Relaxed crystal structures

WSiO5 (C2/c), relaxed in r2SCAN+rVV10:
{"group": "C2/c", "cell": {"a": 7.468, "b": 7.222, "c": 7.329, "beta": 119.96}, "sites": [["W", "4a", 0, 0, 0], ["Si", "4e", 0, 0.3866, 0.25], ["O", "4e", 0, 0.9323, 0.25], ["O", "8f", -0.0106, 0.2519, 0.0667], ["O", "8f", 0.2059, 0.5115, 0.3468]]}

Rb2Si4O9 (P-62m), relaxed in r2SCAN+rVV10:
{"group": "P-62m", "cell": {"a": 13.689, "c": 5.069}, "sites": [["Rb", "6j", 0.6149, 0.1616, 0], ["Si", "6j", 0.2693, 0.1353, 0], ["Si", "6k", 0.3927, 0.1348, 0.5], ["O", "3f", 0.1957, 0, 0], ["O", "3f", 0.815, 0, 0], ["O", "12l", 0.3541, 0.1843, 0.2482], ["O", "3g", 0.3056, 0, 0.5], ["O", "6k", 0.5211, 0.1721, 0.5]]}

Rb2Si4O9 (P31m), relaxed in r2SCAN+rVV10:
{"group": "P31m", "cell": {"a": 13.156, "c": 5.05}, "sites": [["Rb", "3c", 0.5777, 0, 0.5], ["Rb", "2b", "1/3", "2/3", -0.0112], ["Rb", "1a", 0, 0, 0.5294], ["Si", "6d", 0.279, 0.1417, -0.0426], ["Si", "6d", 0.3979, 0.138, 0.4521], ["O", "3c", 0.1928, 0, -0.0454], ["O", "3c", 0.8077, 0, 0.8796], ["O", "6d", 0.334, 0.1895, 0.246], ["O", "6d", 0.3835, 0.1891, 0.7431], ["O", "3c", 0.2988, 0, 0.468], ["O", "6d", 0.5247, 0.1691, 0.3808]]}

Rb4Si5O12 (P-4), relaxed in r2SCAN+rVV10:
{"group": "P-4", "cell": {"a": 7.358, "c": 6.187}, "sites": [["Rb", "4h", 0.4021, 0.273, 0.7916], ["Si", "1a", 0, 0, 0], ["Si", "4h", 0.2214, 0.1207, 0.3705], ["O", "4h", 0.181, 0.0044, 0.1467], ["O", "4h", 0.0334, 0.2371, 0.4339], ["O", "4h", 0.3878, 0.2495, 0.3343]]}

RbK5Si12O27 (P321), relaxed in r2SCAN+rVV10:
{"group": "P321", "cell": {"a": 12.973, "c": 5.242}, "sites": [["K", "3f", 0.5791, 0, 0.5], ["K", "2d", "1/3", "2/3", 0.8046], ["Rb", "1b", 0, 0, 0.5], ["Si", "6g", 0.2797, 0.1426, -0.0002], ["Si", "6g", 0.3894, 0.1371, 0.4989], ["O", "3e", 0.2173, 0, 0], ["O", "3e", 0.8308, 0, 0], ["O", "6g", 0.3575, 0.1995, 0.2542], ["O", "6g", 0.3595, 0.1985, 0.7476], ["O", "3f", 0.2781, 0, 0.5], ["O", "6g", 0.5176, 0.1576, 0.4868]]}

K2Si4O9 (P-421m), relaxed in r2SCAN+rVV10:
{"group": "P-42_1m", "cell": {"a": 14.131, "c": 5.048}, "sites": [["K", "8f", 0.132, 0.8977, 0.7433], ["Si", "8f", 0.9936, 0.6534, 0.7906], ["Si", "8f", 0.077, 0.739, 0.2872], ["O", "4e", 0.8892, 0.6108, 0.7283], ["O", "4e", 0.0698, 0.5698, 0.77], ["O", "8f", 0.9946, 0.6971, 0.0857], ["O", "8f", 0.0235, 0.734, 0.5797], ["O", "4e", 0.166, 0.666, 0.2876], ["O", "8f", 0.0991, 0.8458, 0.2297]]}

Na2Si2O5 (P2/c), relaxed in r2SCAN+rVV10:
{"group": "P2/c", "cell": {"a": 8.029, "b": 6.605, "c": 4.954, "beta": 107.89}, "sites": [["Na", "4g", 0.3617, 0.1567, 0.4165], ["Si", "4g", 0.1988, 0.357, 0.8109], ["O", "2e", 0, 0.7274, 0.25], ["O", "4g", 0.2199, 0.4392, 0.5091], ["O", "4g", 0.3395, 0.1864, 0.9343]]}

KNaSi2O5 (P-1), relaxed in r2SCAN+rVV10:
{"group": "P-1", "cell": {"a": 6.911, "b": 7.52, "c": 5.124, "alpha": 71.33, "beta": 89.32, "gamma": 86.31}, "sites": [["K", "2i", 0.4288, 0.2421, 0.644], ["Na", "2i", 0.3003, 0.5981, 0.9254], ["Si", "2i", 0.1691, 0.1824, 0.1813], ["Si", "2i", 0.0934, 0.7634, 0.331], ["O", "2i", 0.2052, -0.0391, 0.2001], ["O", "2i", 0.0787, 0.1889, 0.4755], ["O", "2i", 1.0026, 0.2751, 0.9395], ["O", "2i", 0.3668, 0.2833, 0.1215], ["O", "2i", 0.247, 0.6002, 0.4798]]}

Na2Si4O9 (P-421m), relaxed in r2SCAN+rVV10:
{"group": "P-42_1m", "cell": {"a": 12.778, "c": 5.057}, "sites": [["Na", "8f", 0.0782, 0.0901, 0.2348], ["Si", "8f", 0.0079, 0.6674, 0.214], ["Si", "8f", 0.0859, 0.2362, 0.7228], ["O", "4e", 0.1245, 0.6245, 0.2808], ["O", "4e", 0.3082, 0.8082, 0.2552], ["O", "4e", 0.4283, 0.9283, 0.7703], ["O", "8f", 0.0045, 0.7148, 0.9189], ["O", "8f", 0.0357, 0.2481, 0.4242], ["O", "8f", 0.0935, 0.1143, 0.7758]]}

Na2Si4O9 (P21/c), relaxed in r2SCAN+rVV10:
{"group": "P2_1/c", "cell": {"a": 4.895, "b": 12.392, "c": 13.111, "beta": 108.24}, "sites": [["Na", "4e", 0.0785, 0.0855, 0.0946], ["Na", "4e", 0.3699, 0.0906, 0.9177], ["Si", "4e", 0.1669, 0.7369, 0.5848], ["Si", "4e", 0.2331, 0.5122, 0.841], ["Si", "4e", 0.3244, 0.5868, 0.2612], ["Si", "4e", 0.3854, 0.1601, 0.5132], ["O", "4e", 0.1071, 0.0193, 0.7245], ["O", "4e", 0.1069, 0.2259, 0.521], ["O", "4e", 0.1385, 0.6104, 0.5939], ["O", "4e", 0.1687, 0.6906, 0.1893], ["O", "4e", 0.2563, 0.0495, 0.4518], ["O", "4e", 0.3852, 0.0598, 0.271], ["O", "4e", 0.3883, 0.6287, 0.871], ["O", "4e", 0.4029, 0.5962, 0.3874], ["O", "4e", 0.4624, 0.7311, 0.0576]]}

Na2Si4O9 (P-1), relaxed in r2SCAN+rVV10:
{"group": "P-1", "cell": {"a": 4.755, "b": 7.757, "c": 11.166, "alpha": 77.03, "beta": 87.48, "gamma": 89.35}, "sites": [["Na", "2i", 0.2282, 0.4566, 0.118], ["Na", "2i", 0.2225, 0.9396, 0.6136], ["Si", "2i", 0.1899, 0.9559, 0.152], ["Si", "2i", 0.1983, 0.6789, 0.3895], ["Si", "2i", 0.3125, 0.2987, 0.4494], ["Si", "2i", 0.2842, 0.8094, 0.919], ["O", "2i", 0.1329, 0.294, 0.5801], ["O", "2i", 0.1171, 0.9637, 0.8199], ["O", "2i", 0.2625, 0.1287, 0.3998], ["O", "2i", 0.2535, 0.6149, 0.9038], ["O", "2i", 0.1674, 0.8286, 0.0562], ["O", "2i", 0.2471, 0.4884, 0.3535], ["O", "2i", 0.3066, 0.8324, 0.2756], ["O", "2i", 0.3876, 0.125, 0.0975], ["O", "2i", 0.3583, 0.6894, 0.5127]]}

Na2Si4O9 (P-1), relaxed in r2SCAN+rVV10:
{"group": "P-1", "cell": {"a": 4.832, "b": 7.543, "c": 11.745, "alpha": 71.36, "beta": 89.92, "gamma": 87.55}, "sites": [["Na", "2i", 0.2104, 0.4294, 0.1223], ["Na", "2i", 0.2408, 0.8624, 0.6833], ["Si", "2i", 0.1988, 0.9464, 0.148], ["Si", "2i", 0.2115, 0.7348, 0.4144], ["Si", "2i", 0.273, 0.3002, 0.4343], ["Si", "2i", 0.3109, 0.8072, 0.943], ["O", "2i", 0.0981, 0.1979, 0.5582], ["O", "2i", 0.1269, 0.9902, 0.8551], ["O", "2i", 0.2064, 0.2404, 0.322], ["O", "2i", 0.2633, 0.6261, 0.9096], ["O", "2i", 0.2388, 0.7855, 0.0839], ["O", "2i", 0.2269, 0.5238, 0.4122], ["O", "2i", 0.3092, 0.8665, 0.2849], ["O", "2i", 0.3666, 0.1292, 0.0773], ["O", "2i", 0.4036, 0.7594, 0.5209]]}

Na2Si4O9 (P63/m), relaxed in r2SCAN+rVV10:
{"group": "P6_3/m", "cell": {"a": 6.357, "c": 9.515}, "sites": [["Na", "4f", "1/3", "2/3", 0.0632], ["Si", "2b", 0, 0, 0], ["Si", "6h", 0.3615, 0.1121, 0.25], ["O", "6h", 0.4718, 0.4062, 0.25], ["O", "12i", -0.0096, 0.7643, 0.6055]]}
